Relaxed structures from a DFT study of In on S's site in free-standing monolayer 2H-MoS2

They can include metastable forms and reference structures, such as a clean host or a free molecule. Learned potentials proposed many of the starting structures, and made any amorphous part.

A slab (InMo36S71, charge +1), relaxed in r2SCAN+rVV10:
108
Lattice="19.0338 0 0 -9.5169 16.4837 0 0 0 19" pbc="T T F"
S 0 1.831 7.161
S 3.173 1.852 7.227
S 15.863 1.853 7.226
S -1.605 4.567 7.227
S 1.605 4.568 7.227
S -7.949 15.557 7.228
S 7.951 15.557 7.226
S 6.344 1.841 7.289
S 9.517 1.838 7.299
S 12.691 1.841 7.288
S 4.766 4.582 7.29
S 7.933 4.582 7.305
S 11.102 4.582 7.304
S 14.269 4.583 7.289
S -3.18 7.319 7.288
S 0 7.326 7.27
S 3.181 7.319 7.289
S 6.349 7.325 7.305
S 9.517 7.326 7.309
S 12.686 7.326 7.304
S -4.764 10.07 7.299
S -1.59 10.071 7.288
S 1.591 10.07 7.288
S 4.765 10.069 7.299
S 7.934 10.07 7.305
S 11.101 10.07 7.305
S -6.354 12.816 7.289
S -3.176 12.818 7.288
S 0 12.82 7.288
S 3.177 12.818 7.287
S 6.355 12.816 7.288
S 9.518 12.812 7.29
S -4.757 15.567 7.271
S -1.586 15.572 7.288
S 1.587 15.572 7.287
S 4.759 15.568 7.27
Mo 0 0.056 8.733
Mo -1.537 2.719 8.733
Mo 1.538 2.719 8.732
Mo 3.14 0.018 8.791
Mo 6.335 0.006 8.837
Mo 9.517 0.003 8.847
Mo 12.7 0.006 8.836
Mo 15.896 0.019 8.79
Mo 4.739 2.75 8.836
Mo 14.296 2.749 8.834
Mo 0 5.456 8.79
Mo 3.165 5.475 8.835
Mo 15.87 5.475 8.835
Mo -1.586 8.229 8.837
Mo 1.587 8.229 8.837
Mo -3.174 10.987 8.847
Mo 0.001 10.984 8.842
Mo 3.175 10.987 8.847
Mo -4.768 13.742 8.838
Mo -1.589 13.738 8.842
Mo 1.59 13.738 8.842
Mo 4.77 13.742 8.836
Mo 7.944 13.752 8.835
Mo 11.091 13.752 8.836
Mo 7.926 2.748 8.856
Mo 11.109 2.748 8.855
Mo 6.342 5.493 8.859
Mo 9.517 5.494 8.865
Mo 12.692 5.493 8.858
Mo -4.756 8.236 8.855
Mo 4.758 8.236 8.856
Mo 7.931 8.242 8.865
Mo 11.104 8.242 8.865
Mo -6.348 10.993 8.856
Mo 6.349 10.993 8.856
Mo 9.517 10.992 8.859
S 3.077 1.827 10.344
S 15.957 1.828 10.343
S -1.535 4.497 10.344
S 1.536 4.498 10.344
S -7.975 15.652 10.344
S 7.976 15.652 10.344
S 6.322 1.83 10.399
S 9.518 1.829 10.409
S 12.713 1.83 10.397
S 4.744 4.57 10.402
S 7.927 4.575 10.418
S 11.108 4.575 10.417
S 14.291 4.569 10.4
S -3.159 7.306 10.398
S 0 7.285 10.372
S 3.16 7.306 10.398
S 6.34 7.324 10.418
S 9.518 7.326 10.422
S 12.695 7.323 10.417
S -4.756 10.074 10.409
S -1.583 10.063 10.396
S 1.585 10.063 10.396
S 4.757 10.074 10.409
S 7.93 10.079 10.417
S 11.105 10.079 10.418
S -6.355 12.841 10.399
S -3.179 12.827 10.397
S 0.001 12.82 10.396
S 3.181 12.827 10.396
S 6.356 12.841 10.398
S 9.517 12.838 10.401
S -4.793 15.588 10.373
S -1.595 15.571 10.397
S 1.597 15.571 10.396
S 4.795 15.588 10.371
In 0.022 1.84 11.839

A slab (InMo36S71, charge +1, net moment 2 μB), relaxed in r2SCAN+rVV10:
108
Lattice="19.0338 0 0 -9.5169 16.4837 0 0 0 19" pbc="T T F"
S 0 1.843 7.237
S 3.212 1.828 7.27
S 6.359 1.831 7.343
S 12.675 1.831 7.343
S 15.822 1.828 7.27
S -1.594 4.59 7.288
S 1.595 4.588 7.289
S 4.77 4.584 7.344
S 14.264 4.585 7.343
S 0.001 7.334 7.341
S -7.949 15.563 7.301
S -4.746 15.555 7.331
S -1.58 15.561 7.349
S 1.581 15.561 7.35
S 4.747 15.555 7.332
S 7.949 15.563 7.303
S 9.517 1.832 7.355
S 7.936 4.582 7.363
S 11.098 4.582 7.362
S -3.182 7.327 7.352
S 3.182 7.326 7.353
S 6.35 7.33 7.369
S 9.517 7.332 7.374
S 12.684 7.33 7.369
S -4.765 10.075 7.368
S -1.588 10.071 7.359
S 1.589 10.071 7.359
S 4.766 10.074 7.369
S 7.935 10.077 7.375
S 11.099 10.077 7.375
S -6.354 12.819 7.359
S -3.173 12.812 7.356
S 0.001 12.815 7.357
S 3.174 12.812 7.357
S 6.355 12.819 7.36
S 9.517 12.822 7.363
Mo 0.002 0.079 8.813
Mo 1.605 2.693 8.766
Mo 17.429 2.696 8.764
Mo 3.16 0.01 8.851
Mo 9.517 -0.001 8.907
Mo 15.876 0.01 8.853
Mo 4.757 2.745 8.882
Mo 7.929 2.744 8.911
Mo 11.105 2.744 8.911
Mo 14.277 2.745 8.881
Mo 0 5.474 8.858
Mo 3.165 5.474 8.885
Mo 6.347 5.49 8.915
Mo 9.517 5.497 8.923
Mo 12.687 5.49 8.914
Mo 15.869 5.475 8.884
Mo -4.758 8.241 8.919
Mo -1.589 8.23 8.904
Mo 1.589 8.23 8.905
Mo 4.758 8.24 8.92
Mo 7.93 8.244 8.93
Mo 11.104 8.244 8.929
Mo -6.35 10.995 8.924
Mo -3.171 10.985 8.916
Mo 0 10.986 8.913
Mo 3.172 10.985 8.917
Mo 6.35 10.995 8.925
Mo 9.517 11 8.929
Mo -4.762 13.74 8.903
Mo -1.588 13.732 8.908
Mo 1.589 13.732 8.909
Mo 4.763 13.74 8.904
Mo -7.939 13.758 8.905
Mo 7.94 13.758 8.905
Mo -3.171 16.481 8.894
Mo 3.172 16.482 8.895
S 3.113 1.818 10.406
S 15.922 1.819 10.406
S -1.55 4.481 10.387
S 1.549 4.479 10.387
S 4.745 4.564 10.448
S 14.289 4.564 10.447
S 0 7.289 10.438
S -4.78 15.583 10.433
S 4.781 15.584 10.434
S -7.965 15.663 10.411
S 7.968 15.664 10.411
S 6.329 1.827 10.451
S 9.517 1.827 10.465
S 12.705 1.827 10.451
S 7.928 4.572 10.471
S 11.106 4.572 10.471
S -3.163 7.299 10.456
S 3.163 7.298 10.457
S 6.34 7.319 10.476
S 9.517 7.326 10.483
S 12.695 7.32 10.475
S -4.757 10.074 10.474
S -1.584 10.061 10.465
S 1.584 10.061 10.466
S 4.757 10.074 10.475
S 7.931 10.081 10.484
S 11.104 10.081 10.483
S -6.352 12.846 10.464
S -3.177 12.825 10.463
S 0 12.819 10.464
S 3.178 12.825 10.464
S 6.353 12.846 10.465
S 9.518 12.849 10.468
S -1.592 15.568 10.458
S 1.592 15.568 10.458
In -0.007 1.918 11.763

A slab (InMo36S71, net moment 1 μB), relaxed in r2SCAN+rVV10:
108
Lattice="19.0338 0 0 -9.5169 16.4837 0 0 0 19" pbc="T T F"
S 0 1.845 7.273
S 3.204 1.835 7.31
S 15.829 1.835 7.31
S -1.596 4.586 7.332
S 1.595 4.586 7.331
S -7.948 15.568 7.338
S 7.95 15.569 7.339
S 6.356 1.834 7.379
S 9.517 1.834 7.392
S 12.678 1.835 7.381
S 4.767 4.585 7.383
S 7.934 4.584 7.4
S 11.1 4.584 7.4
S 14.266 4.585 7.384
S -3.179 7.324 7.393
S 0 7.325 7.383
S 3.179 7.324 7.393
S 6.349 7.331 7.406
S 9.517 7.332 7.411
S 12.685 7.33 7.407
S -4.764 10.072 7.405
S -1.588 10.068 7.397
S 1.589 10.068 7.397
S 4.765 10.073 7.405
S 7.934 10.078 7.41
S 11.1 10.077 7.41
S -6.354 12.821 7.394
S -3.172 12.812 7.391
S 0.001 12.813 7.392
S 3.174 12.813 7.391
S 6.356 12.822 7.394
S 9.518 12.824 7.397
S -4.748 15.559 7.366
S -1.581 15.563 7.384
S 1.583 15.564 7.385
S 4.75 15.559 7.368
Mo 1.595 2.699 8.816
Mo 17.438 2.698 8.817
Mo 3.161 0.014 8.891
Mo 6.343 0.001 8.931
Mo 12.691 0.001 8.933
Mo 15.875 0.015 8.893
Mo 0.002 0.08 8.852
Mo 4.754 2.742 8.921
Mo 7.93 2.746 8.948
Mo 11.104 2.746 8.949
Mo 14.28 2.743 8.923
Mo 0 5.463 8.906
Mo 3.168 5.476 8.929
Mo 15.865 5.477 8.93
Mo -1.585 8.229 8.946
Mo 1.586 8.23 8.946
Mo -4.762 13.74 8.938
Mo -1.587 13.734 8.944
Mo 1.588 13.734 8.944
Mo 4.764 13.741 8.939
Mo -7.94 13.761 8.94
Mo 7.942 13.762 8.94
Mo 0 16.482 8.943
Mo 6.344 5.493 8.954
Mo 9.517 5.496 8.961
Mo 12.689 5.493 8.955
Mo -4.757 8.238 8.96
Mo 4.757 8.238 8.959
Mo 7.931 8.246 8.966
Mo 11.103 8.246 8.967
Mo -6.348 10.997 8.96
Mo -3.173 10.986 8.954
Mo 0.001 10.983 8.951
Mo 3.174 10.987 8.954
Mo 6.349 10.998 8.96
Mo 9.517 11.001 8.964
S 3.114 1.819 10.449
S -1.552 4.482 10.438
S 1.552 4.482 10.438
S 6.329 1.827 10.49
S 9.517 1.827 10.503
S 12.704 1.828 10.492
S 15.92 1.82 10.452
S 4.746 4.564 10.491
S 7.927 4.573 10.511
S 11.106 4.573 10.512
S 14.288 4.564 10.492
S -3.162 7.301 10.502
S 0 7.286 10.485
S 3.162 7.301 10.501
S 6.34 7.322 10.516
S 9.517 7.326 10.521
S 12.694 7.322 10.517
S -4.757 10.075 10.513
S -1.584 10.062 10.505
S 1.585 10.062 10.505
S 4.758 10.075 10.513
S 7.93 10.084 10.52
S 11.104 10.083 10.52
S -6.352 12.847 10.501
S -3.176 12.826 10.5
S 0 12.82 10.501
S 3.178 12.826 10.501
S 6.354 12.848 10.502
S 9.518 12.85 10.506
S -4.78 15.584 10.472
S -1.592 15.569 10.494
S 1.593 15.569 10.495
S 4.782 15.584 10.473
S -7.963 15.663 10.451
S 7.967 15.664 10.451
In 0.006 1.904 11.727

A slab (InMo36S71, net moment 3 μB), relaxed in r2SCAN+rVV10:
108
Lattice="19.0338 0 0 -9.5169 16.4837 0 0 0 19" pbc="T T F"
S 0.001 1.831 7.612
S 3.193 1.826 7.582
S 6.349 1.832 7.616
S 9.516 1.831 7.618
S 12.684 1.832 7.611
S 15.843 1.827 7.576
S -1.591 4.599 7.576
S 1.593 4.597 7.58
S 4.761 4.579 7.617
S 7.931 4.578 7.619
S 11.101 4.579 7.616
S 14.273 4.58 7.611
S -3.175 7.33 7.61
S 0.001 7.33 7.61
S 3.177 7.328 7.614
S 6.345 7.326 7.619
S 9.517 7.326 7.619
S 12.688 7.327 7.616
S -4.759 10.074 7.617
S -1.586 10.075 7.613
S 1.588 10.074 7.614
S 4.76 10.072 7.618
S 7.931 10.072 7.618
S 11.103 10.073 7.618
S -6.343 12.816 7.615
S -3.172 12.82 7.616
S 0 12.82 7.615
S 3.172 12.819 7.614
S 6.345 12.816 7.613
S 9.518 12.818 7.616
S -7.916 15.553 7.583
S -4.755 15.566 7.615
S -1.585 15.567 7.616
S 1.584 15.567 7.614
S 4.756 15.565 7.61
S 7.919 15.553 7.579
Mo 1.609 2.76 9.107
Mo 17.425 2.761 9.103
Mo 9.517 16.458 9.107
Mo 3.165 0.005 9.16
Mo 6.346 0 9.172
Mo 9.517 -0.001 9.172
Mo 12.689 0 9.167
Mo 15.871 0.005 9.154
Mo 4.758 2.745 9.167
Mo 7.931 2.746 9.175
Mo 11.104 2.746 9.172
Mo 14.276 2.745 9.16
Mo -3.17 5.495 9.16
Mo 0 5.485 9.154
Mo 3.17 5.494 9.165
Mo 6.345 5.494 9.175
Mo 9.517 5.494 9.174
Mo 12.689 5.494 9.17
Mo -4.758 8.241 9.171
Mo -1.587 8.242 9.166
Mo 1.588 8.242 9.168
Mo 4.758 8.241 9.174
Mo 7.931 8.241 9.175
Mo 11.103 8.241 9.173
Mo -6.344 10.989 9.174
Mo -3.172 10.989 9.172
Mo 0.001 10.988 9.17
Mo 3.173 10.989 9.172
Mo 6.345 10.989 9.173
Mo 9.517 10.988 9.173
Mo -7.929 13.738 9.166
Mo -4.758 13.735 9.171
Mo -1.586 13.736 9.172
Mo 1.587 13.736 9.17
Mo 4.76 13.735 9.168
Mo 7.93 13.739 9.164
S 3.143 1.83 10.714
S 6.34 1.83 10.728
S 9.519 1.83 10.729
S 12.696 1.831 10.723
S 15.89 1.83 10.708
S -1.571 4.555 10.708
S 1.568 4.555 10.711
S 4.755 4.577 10.723
S 7.931 4.578 10.731
S 11.105 4.577 10.728
S 14.279 4.576 10.717
S -3.169 7.321 10.723
S 0 7.318 10.715
S 3.169 7.322 10.726
S 6.344 7.326 10.731
S 9.518 7.325 10.73
S 12.691 7.324 10.728
S -4.757 10.072 10.728
S -1.585 10.071 10.726
S 1.586 10.071 10.726
S 4.758 10.074 10.729
S 7.931 10.074 10.73
S 11.104 10.073 10.73
S -6.346 12.824 10.727
S -3.172 12.82 10.728
S 0.001 12.82 10.726
S 3.174 12.822 10.726
S 6.347 12.826 10.725
S 9.517 12.824 10.722
S -7.944 15.595 10.713
S -4.765 15.571 10.72
S -1.586 15.567 10.728
S 1.589 15.567 10.726
S 4.767 15.572 10.714
S 7.943 15.595 10.71
In 0 1.834 11.424

A slab (InMo36S71, charge +1), relaxed in HSE06:
108
Lattice="18.902 0 0 -9.451 16.3696 0 0 0 19" pbc="T T F"
S 0 1.818 7.124
S 3.149 1.842 7.185
S 6.299 1.829 7.244
S 12.603 1.829 7.243
S 15.755 1.843 7.185
S -1.596 4.533 7.184
S 1.593 4.531 7.185
S 4.732 4.551 7.246
S 14.168 4.551 7.245
S -3.16 7.269 7.243
S 0 7.276 7.224
S 3.158 7.268 7.243
S -1.58 10.001 7.241
S 1.579 10.001 7.241
S -6.311 12.727 7.244
S -3.155 12.729 7.241
S 0 12.732 7.241
S 3.154 12.729 7.241
S 6.311 12.727 7.243
S 9.451 12.723 7.246
S -7.898 15.45 7.186
S -4.725 15.459 7.225
S -1.575 15.464 7.241
S 1.575 15.465 7.241
S 4.725 15.46 7.224
S 7.899 15.45 7.185
S 9.451 1.826 7.253
S 7.877 4.551 7.26
S 11.024 4.551 7.259
S 6.305 7.274 7.26
S 9.45 7.275 7.265
S 12.596 7.275 7.259
S -4.733 10 7.253
S 4.732 9.999 7.253
S 7.878 9.999 7.26
S 11.023 10 7.26
Mo 3.119 0.018 8.739
Mo 15.784 0.019 8.738
Mo 0 0.055 8.687
Mo -1.528 2.701 8.686
Mo 1.527 2.699 8.686
Mo -0.001 5.42 8.738
Mo 6.291 0.006 8.783
Mo 9.451 0.002 8.793
Mo 12.611 0.006 8.782
Mo 4.706 2.731 8.783
Mo 7.87 2.729 8.803
Mo 11.032 2.729 8.802
Mo 14.196 2.731 8.782
Mo 3.142 5.437 8.783
Mo 15.757 5.439 8.782
Mo 6.297 5.455 8.807
Mo 9.451 5.456 8.812
Mo 12.603 5.455 8.806
Mo -1.576 8.173 8.782
Mo 1.575 8.173 8.782
Mo 4.723 8.179 8.802
Mo 7.875 8.184 8.812
Mo 11.026 8.185 8.812
Mo 14.177 8.179 8.802
Mo -3.153 10.911 8.793
Mo 0 10.909 8.787
Mo 3.153 10.911 8.792
Mo 6.304 10.917 8.802
Mo 9.45 10.916 8.806
Mo 12.597 10.917 8.802
Mo -4.736 13.646 8.783
Mo -1.579 13.643 8.787
Mo 1.579 13.643 8.787
Mo 4.736 13.647 8.782
Mo 7.888 13.657 8.783
Mo 11.013 13.656 8.784
S 3.06 1.813 10.286
S 6.279 1.817 10.337
S 9.451 1.816 10.347
S 12.624 1.816 10.336
S 15.842 1.814 10.285
S -1.527 4.472 10.285
S 1.523 4.47 10.285
S 4.71 4.539 10.342
S 14.19 4.539 10.341
S -0.001 7.237 10.31
S -3.138 7.257 10.337
S 3.137 7.257 10.336
S -4.723 10.005 10.347
S -1.573 9.994 10.333
S 1.573 9.994 10.333
S 4.723 10.005 10.346
S -3.157 12.738 10.334
S 0 12.731 10.333
S 3.157 12.738 10.333
S 9.45 12.748 10.342
S -6.31 12.751 10.337
S 6.31 12.752 10.337
S -7.917 15.541 10.286
S -4.759 15.479 10.311
S -1.584 15.462 10.334
S 1.584 15.463 10.333
S 4.759 15.479 10.309
S 7.916 15.541 10.285
S 7.871 4.543 10.357
S 11.03 4.543 10.356
S 6.294 7.273 10.356
S 9.45 7.275 10.362
S 12.606 7.273 10.356
S 7.874 10.009 10.356
S 11.027 10.009 10.357
In 0.031 1.821 11.876

A slab (InMo36S71, net moment 1 μB), relaxed in HSE06:
108
Lattice="18.902 0 0 -9.451 16.3696 0 0 0 19" pbc="T T F"
S 0 1.832 7.251
S 3.182 1.821 7.283
S 15.72 1.821 7.283
S -1.584 4.558 7.303
S 1.584 4.557 7.304
S -7.895 15.459 7.314
S -4.716 15.45 7.34
S 4.717 15.451 7.34
S 7.896 15.459 7.314
S 6.312 1.821 7.351
S 9.451 1.821 7.364
S 12.59 1.821 7.351
S 4.734 4.553 7.355
S 7.879 4.552 7.371
S 11.023 4.552 7.371
S 14.167 4.553 7.355
S -3.157 7.275 7.363
S 0 7.276 7.354
S 3.157 7.275 7.363
S 6.305 7.28 7.377
S 9.451 7.281 7.382
S 12.597 7.28 7.377
S -4.731 10.003 7.376
S -1.577 10 7.367
S 1.578 10 7.368
S 4.732 10.003 7.376
S 7.879 10.007 7.382
S 11.023 10.007 7.382
S -6.311 12.732 7.366
S -3.151 12.724 7.363
S 0 12.725 7.363
S 3.151 12.724 7.363
S 6.311 12.732 7.367
S 9.451 12.733 7.37
S -1.571 15.456 7.356
S 1.572 15.456 7.356
Mo 0.001 0.075 8.82
Mo 1.587 2.683 8.782
Mo 17.315 2.684 8.782
Mo 3.138 0.012 8.857
Mo 6.299 0.001 8.896
Mo 12.603 0.001 8.896
Mo 15.765 0.012 8.857
Mo 4.721 2.724 8.887
Mo 7.875 2.727 8.912
Mo 11.027 2.727 8.912
Mo 14.181 2.724 8.886
Mo 0 5.43 8.87
Mo 3.147 5.441 8.893
Mo 15.754 5.441 8.892
Mo 6.301 5.455 8.917
Mo 9.451 5.457 8.924
Mo 12.601 5.455 8.917
Mo -4.725 8.182 8.922
Mo -1.575 8.175 8.909
Mo 1.575 8.174 8.909
Mo 4.725 8.181 8.922
Mo 7.876 8.188 8.93
Mo 11.026 8.188 8.93
Mo -6.304 10.921 8.924
Mo -3.151 10.911 8.917
Mo 0 10.907 8.914
Mo 3.151 10.911 8.917
Mo 6.305 10.92 8.924
Mo 9.451 10.923 8.928
Mo -4.729 13.644 8.903
Mo -1.576 13.639 8.908
Mo 1.577 13.639 8.908
Mo 4.73 13.644 8.903
Mo -7.886 13.664 8.906
Mo 7.887 13.664 8.906
Mo 0 16.368 8.907
S 3.096 1.806 10.408
S 6.286 1.815 10.446
S 12.616 1.815 10.446
S 15.807 1.806 10.408
S -1.544 4.459 10.395
S 1.544 4.458 10.394
S 4.714 4.533 10.446
S 14.188 4.533 10.446
S 0 7.24 10.44
S -7.906 15.55 10.409
S -4.746 15.475 10.428
S 4.747 15.475 10.428
S 7.907 15.55 10.409
S 9.451 1.814 10.458
S 7.872 4.541 10.466
S 11.03 4.541 10.466
S -3.141 7.252 10.455
S 3.141 7.252 10.456
S 6.296 7.271 10.471
S 9.451 7.275 10.476
S 12.606 7.271 10.471
S -4.724 10.005 10.468
S -1.574 9.993 10.46
S 1.574 9.993 10.46
S 4.725 10.005 10.468
S 7.875 10.012 10.476
S 11.027 10.012 10.476
S -3.155 12.737 10.456
S 0 12.731 10.456
S 3.155 12.737 10.456
S -6.308 12.757 10.458
S 6.309 12.757 10.458
S 9.451 12.758 10.463
S -1.581 15.461 10.45
S 1.581 15.461 10.45
In 0.007 1.895 11.749

A slab (InMo36S71, net moment 3 μB), relaxed in HSE06:
108
Lattice="18.902 0 0 -9.451 16.3696 0 0 0 19" pbc="T T F"
S 0 1.819 7.598
S 3.173 1.814 7.57
S 6.307 1.82 7.605
S 9.451 1.82 7.61
S 12.595 1.82 7.604
S 15.73 1.814 7.569
S 4.729 4.549 7.606
S 7.877 4.548 7.611
S 11.025 4.548 7.61
S 14.173 4.55 7.605
S -1.582 4.569 7.569
S 1.582 4.569 7.569
S -3.154 7.28 7.604
S 0 7.28 7.603
S 3.155 7.28 7.604
S 6.302 7.276 7.61
S 9.451 7.276 7.612
S 12.6 7.277 7.61
S -4.726 10.004 7.61
S -1.576 10.006 7.606
S 1.576 10.006 7.606
S 4.726 10.003 7.609
S 7.876 10.002 7.61
S 11.026 10.002 7.611
S -6.298 12.726 7.605
S -3.149 12.731 7.607
S 0 12.732 7.608
S 3.149 12.73 7.606
S 6.299 12.726 7.604
S 9.451 12.728 7.606
S -7.861 15.444 7.57
S 7.861 15.443 7.569
S -4.722 15.458 7.604
S -1.573 15.46 7.607
S 1.573 15.46 7.606
S 4.722 15.458 7.603
Mo 3.143 0.005 9.139
Mo 15.759 0.004 9.138
Mo 1.6 2.743 9.087
Mo 4.726 2.727 9.146
Mo 14.176 2.727 9.145
Mo 17.302 2.743 9.086
Mo 0 5.449 9.138
Mo -3.149 5.458 9.145
Mo 3.149 5.458 9.146
Mo -7.874 13.642 9.146
Mo 7.874 13.642 9.146
Mo 9.451 16.341 9.087
Mo 6.302 0.001 9.152
Mo 9.451 -0.001 9.156
Mo 12.6 0.001 9.151
Mo 7.876 2.728 9.158
Mo 11.026 2.728 9.157
Mo 6.302 5.457 9.157
Mo 9.451 5.456 9.159
Mo 12.6 5.457 9.156
Mo -4.725 8.185 9.157
Mo -1.577 8.186 9.151
Mo 1.577 8.186 9.151
Mo 4.726 8.185 9.157
Mo 7.876 8.185 9.159
Mo 11.026 8.185 9.159
Mo -6.3 10.913 9.158
Mo -3.15 10.913 9.156
Mo 0 10.913 9.154
Mo 3.15 10.913 9.155
Mo 6.301 10.913 9.157
Mo 9.451 10.912 9.157
Mo -4.725 13.64 9.153
Mo -1.575 13.642 9.155
Mo 1.576 13.641 9.154
Mo 4.726 13.64 9.151
S 3.126 1.817 10.686
S 6.296 1.818 10.701
S 9.452 1.818 10.704
S 12.606 1.818 10.7
S 15.775 1.817 10.684
S -1.562 4.528 10.684
S 1.561 4.528 10.685
S 4.722 4.546 10.695
S 7.875 4.547 10.706
S 11.028 4.546 10.705
S 14.18 4.545 10.694
S -3.147 7.272 10.7
S 0 7.268 10.69
S 3.147 7.272 10.7
S 6.299 7.275 10.706
S 9.451 7.275 10.707
S 12.603 7.275 10.705
S -4.724 10.004 10.704
S -1.574 10.002 10.702
S 1.575 10.002 10.702
S 4.725 10.004 10.704
S 7.876 10.005 10.706
S 11.026 10.005 10.706
S -6.302 12.736 10.701
S -3.151 12.733 10.703
S 0 12.732 10.702
S 3.151 12.733 10.702
S 6.302 12.736 10.7
S 9.451 12.736 10.695
S -7.886 15.482 10.686
S -4.732 15.464 10.692
S -1.576 15.46 10.703
S 1.577 15.46 10.702
S 4.732 15.464 10.69
S 7.885 15.482 10.685
In 0 1.819 11.431

A slab (InMo36S71, charge -1, net moment 2 μB), relaxed in r2SCAN+rVV10:
108
Lattice="19.0338 0 0 -9.5169 16.4837 0 0 0 19" pbc="T T F"
S 0.001 1.831 7.373
S 3.193 1.824 7.403
S 15.842 1.824 7.4
S -1.59 4.599 7.4
S 1.591 4.598 7.402
S 0.001 7.338 7.444
S -7.915 15.555 7.405
S -4.747 15.561 7.447
S 4.748 15.56 7.445
S 7.917 15.554 7.403
S 6.349 1.831 7.457
S 9.516 1.831 7.466
S 12.684 1.83 7.454
S 4.76 4.579 7.456
S 7.931 4.578 7.468
S 11.102 4.578 7.466
S 14.274 4.579 7.452
S -3.175 7.33 7.453
S 3.176 7.329 7.456
S 6.344 7.326 7.468
S 9.517 7.326 7.47
S 12.689 7.327 7.466
S -4.759 10.074 7.466
S -1.586 10.078 7.459
S 1.587 10.077 7.46
S 4.759 10.073 7.467
S 7.931 10.073 7.468
S 11.104 10.074 7.468
S -6.342 12.817 7.458
S -3.169 12.818 7.461
S 0 12.82 7.462
S 3.17 12.817 7.46
S 6.343 12.816 7.457
S 9.518 12.82 7.456
S -1.582 15.566 7.461
S 1.582 15.565 7.46
Mo 0 0.012 8.906
Mo -1.576 2.742 8.903
Mo 1.577 2.741 8.905
Mo 3.167 0.005 8.979
Mo 15.869 0.003 8.976
Mo 4.749 2.742 8.999
Mo 7.928 2.744 9.021
Mo 11.106 2.744 9.019
Mo 14.286 2.742 8.994
Mo -3.163 5.488 8.994
Mo -0.001 5.486 8.975
Mo 3.163 5.488 8.997
Mo 6.341 5.492 9.019
Mo 9.517 5.493 9.024
Mo 12.693 5.492 9.016
Mo -4.755 8.24 9.018
Mo -1.585 8.242 9.007
Mo 1.585 8.241 9.009
Mo 4.755 8.24 9.021
Mo 7.93 8.242 9.025
Mo 11.105 8.242 9.024
Mo -6.344 10.993 9.021
Mo -3.17 10.989 9.018
Mo 0 10.989 9.017
Mo 3.171 10.989 9.019
Mo 6.344 10.993 9.021
Mo 9.517 10.994 9.02
Mo -7.931 13.748 8.999
Mo -4.757 13.737 9.011
Mo -1.585 13.735 9.018
Mo 1.586 13.735 9.017
Mo 4.758 13.737 9.01
Mo 7.932 13.748 8.999
Mo -3.172 16.482 9.011
Mo 0 16.481 9.019
Mo 3.173 16.482 9.008
S 3.102 1.829 10.526
S 15.931 1.829 10.522
S -1.55 4.519 10.522
S 1.547 4.519 10.523
S 0 7.306 10.55
S -7.963 15.631 10.526
S 7.964 15.631 10.525
S 6.327 1.829 10.567
S 9.518 1.829 10.575
S 12.708 1.829 10.564
S 4.74 4.569 10.559
S 7.926 4.575 10.577
S 11.11 4.575 10.575
S 14.294 4.568 10.555
S -3.161 7.311 10.563
S 3.16 7.311 10.565
S 6.339 7.323 10.577
S 9.518 7.325 10.579
S 12.695 7.322 10.575
S -4.755 10.073 10.575
S -1.584 10.068 10.57
S 1.585 10.068 10.571
S 4.756 10.074 10.576
S 7.931 10.079 10.577
S 11.104 10.079 10.577
S -6.351 12.837 10.567
S -3.174 12.823 10.572
S 0.001 12.819 10.573
S 3.176 12.824 10.571
S 6.352 12.838 10.566
S 9.517 12.842 10.56
S -4.774 15.577 10.553
S -1.59 15.568 10.572
S 1.592 15.568 10.571
S 4.775 15.577 10.551
In 0.001 1.835 11.627
